Relaxed structures: P-3m1 SnSe2(0001) on C2/c ZrMo2O8(20-1)

4 cells of SnSe2(0001) on 1 of ZrMo2O8(20-1), with [2-1-10] along [1-12]; the film is strained by +2.4% and −1.4% in the plane and −0.4% along its normal. The learned potential PET-MAD placed the film on the substrate, for up to three pairs of terminations. DFT then relaxed up to 6 Å on each side of the interface, with the rest of the substrate held and the rest of the film rigid, and the same atoms of each slab alone.

The interface (14 Mo, 56 O, 32 Se, 16 Sn and 7 Zr atoms), relaxed in r2SCAN+rVV10:
125
Lattice="7.6354 0 0 -3.5977 6.7347 0 0 0 57.6" pbc="T T F"
O 0.929 1.634 7.025
O 3.979 4.65 7.574
O 0.951 5.08 7.836
O 6.562 0.326 8.312
Mo 2.72 5.354 8.489
Mo 0.837 1.684 8.702
Zr -0.742 5.107 8.923
O -0.651 3.045 9.035
O 2.068 2.796 9.123
O -2.042 6.686 9.27
O 3.27 5.142 10.21
O 0.58 5.867 10.229
O 4.703 1.836 10.641
O -0.061 1.362 10.702
O -1.761 4.481 10.7
Mo 6.156 2.631 10.949
Zr -3.094 6.199 11.432
Mo 0.744 6.066 12.024
O 2.475 0.007 12.111
O 2.492 6.571 12.317
O -1.344 2.558 12.718
O 0.6 4.526 12.652
O 4.366 4.685 12.89
O 0.554 0.717 13.442
O 2.455 2.802 13.398
O 4.185 0.552 13.592
Mo 2.316 1.175 13.826
Zr 6.149 1.076 14.24
Mo 4.445 4.477 14.654
O 3.015 5.831 14.888
O 4.871 2.706 15.039
O -1.821 5.365 15.082
O 2.537 1.204 15.59
O -0.185 1.964 15.654
O 5.116 0.462 16.206
O 0.575 4.537 16.162
O 3.375 4.071 16.357
Mo 1.944 5.426 16.591
Zr 3.838 2.092 17.005
Mo 0.036 1.992 17.418
O 5.803 2.616 17.653
O -0.103 0.366 17.847
O 1.798 2.451 17.803
O 3.668 0.526 18.419
O 2.024 5.217 18.355
O -1.841 5.377 18.927
O 3.893 3.292 18.97
O -0.111 3.127 19.121
Mo -1.98 3.751 19.355
Zr 1.853 3.651 19.769
Mo 3.747 0.317 20.183
O 2.317 1.672 20.417
O 5.116 1.206 20.611
O 0.575 5.282 20.568
O -1.783 3.788 21.112
O 3.118 4.456 21.284
O -0.119 0.375 21.377
O 0.793 3.017 21.686
O -0.966 6.622 21.87
Mo 1.171 1.23 22.005
Zr -0.501 4.644 22.554
Mo 3.232 4.373 23.05
O 1.456 5.071 23.271
O 3.163 2.715 23.357
O -2.646 4.957 23.361
O -0.82 2.955 23.719
O 1.085 0.894 23.773
O -0.557 5.809 24.593
O 5.266 0.906 24.93
O 3.179 5.337 24.966
Mo 1.273 6.003 25.219
Zr -2.567 6.14 25.168
Mo -0.423 2.675 25.453
O 1.012 3.622 25.576
O 0.155 0.981 26.109
O -1.636 3.636 26.245
O 1.003 5.938 26.885
Se 2.289 0.205 28.945
Se 6.176 0.267 29.009
Se 0.515 3.564 28.992
Se 4.284 3.605 28.957
Sn 4.258 1.351 30.525
Sn -1.378 4.703 30.515
Sn 0.431 1.352 30.568
Sn 2.454 4.72 30.551
Se 2.385 2.452 32.107
Se 6.165 2.492 32.116
Se 0.562 5.84 32.085
Se 4.406 5.827 32.115
Se 2.289 0.22 35.147
Se 6.107 0.22 35.147
Se 0.49 3.587 35.147
Se 4.308 3.587 35.147
Sn 0.417 1.342 36.716
Sn 4.235 1.342 36.716
Sn -1.382 4.71 36.716
Sn 2.436 4.71 36.716
Se 2.362 2.465 38.285
Se 6.18 2.465 38.285
Se 0.563 5.832 38.285
Se 4.381 5.832 38.285
Se 2.289 0.22 41.342
Se 6.107 0.22 41.342
Se 0.49 3.587 41.342
Se 4.308 3.587 41.342
Sn 0.417 1.342 42.912
Sn 4.235 1.342 42.912
Sn -1.382 4.71 42.912
Sn 2.436 4.71 42.912
Se 2.362 2.465 44.481
Se 6.18 2.465 44.481
Se 0.563 5.832 44.481
Se 4.381 5.832 44.481
Se 2.284 0.229 47.5
Se 6.101 0.229 47.5
Se 0.485 3.596 47.5
Se 4.302 3.596 47.5
Sn 0.416 1.35 49.068
Sn 4.234 1.35 49.068
Sn -1.383 4.718 49.068
Sn 2.435 4.718 49.068
Se 2.363 2.474 50.63
Se 6.181 2.474 50.63
Se 0.564 5.841 50.63
Se 4.382 5.841 50.63

The strained slab of P-3m1 SnSe2(0001) alone (32 Se and 16 Sn atoms), relaxed in r2SCAN+rVV10:
48
Lattice="7.6354 0 0 -3.5977 6.7347 0 0 0 35.84" pbc="T T F"
Se 2.298 0.197 7.104
Se 6.115 0.197 7.104
Se 0.499 3.565 7.104
Se 4.317 3.565 7.104
Sn 0.428 1.32 8.664
Sn 4.245 1.32 8.664
Sn -1.371 4.687 8.664
Sn 2.446 4.687 8.664
Se 2.374 2.439 10.233
Se 6.192 2.439 10.233
Se 0.575 5.807 10.233
Se 4.393 5.807 10.233
Se 2.286 0.202 13.253
Se 6.104 0.202 13.253
Se 0.487 3.569 13.253
Se 4.305 3.569 13.253
Sn 0.414 1.324 14.822
Sn 4.232 1.324 14.822
Sn -1.385 4.692 14.822
Sn 2.433 4.692 14.822
Se 2.36 2.447 16.392
Se 6.177 2.447 16.392
Se 0.561 5.814 16.392
Se 4.378 5.814 16.392
Se 2.286 0.202 19.449
Se 6.104 0.202 19.449
Se 0.487 3.569 19.449
Se 4.305 3.569 19.449
Sn 0.414 1.324 21.018
Sn 4.232 1.324 21.018
Sn -1.385 4.692 21.018
Sn 2.433 4.692 21.018
Se 2.36 2.447 22.587
Se 6.177 2.447 22.587
Se 0.561 5.814 22.587
Se 4.378 5.814 22.587
Se 2.281 0.211 25.606
Se 6.098 0.211 25.606
Se 0.482 3.579 25.606
Se 4.3 3.579 25.606
Sn 0.413 1.333 27.174
Sn 4.231 1.333 27.174
Sn -1.386 4.7 27.174
Sn 2.432 4.7 27.174
Se 2.36 2.456 28.736
Se 6.178 2.456 28.736
Se 0.562 5.823 28.736
Se 4.379 5.823 28.736
